Relaxed structures from a DFT study of a free-standing 0.94 nm thick (111) film of Al3Sc (Pm-3m); 4 atomic layers

They can include metastable forms, forms that only their symmetry keeps from distorting, and reference structures, such as a clean host or a free molecule. Many lattices were held, and may come from another functional.

A film (12 Al and 4 Sc atoms), relaxed in PBEsol:
16
Lattice="5.7793 0 0 2.8897 5.0051 0 0 0 22.1" pbc="T T F"
Al 2.89 0.014 7.388
Al 1.457 2.495 7.388
Al 4.322 2.495 7.388
Sc 0 0 7.541
Al 1.468 0.847 9.827
Al 4.312 0.847 9.827
Al 2.89 3.31 9.827
Sc 5.779 3.337 9.916
Sc 2.89 1.668 12.184
Al 5.779 1.695 12.273
Al 4.357 4.158 12.273
Al 7.201 4.158 12.273
Sc 0 0 14.559
Al 4.347 2.51 14.712
Al 7.212 2.51 14.712
Al 5.779 4.991 14.712

A film (12 Al and 4 Sc atoms), relaxed in r2SCAN:
16
Lattice="5.7793 0 0 2.8897 5.0051 0 0 0 22.1" pbc="T T F"
Al 2.89 0.025 7.393
Al 1.467 2.49 7.393
Al 4.313 2.49 7.393
Sc 0 0 7.526
Al 1.47 0.849 9.826
Al 4.309 0.849 9.826
Al 2.89 3.307 9.826
Sc 5.779 3.337 9.905
Sc 2.89 1.668 12.195
Al 5.779 1.698 12.274
Al 4.36 4.156 12.274
Al 7.199 4.156 12.274
Sc 0 0 14.574
Al 4.356 2.515 14.707
Al 7.202 2.515 14.707
Al 5.779 4.98 14.707
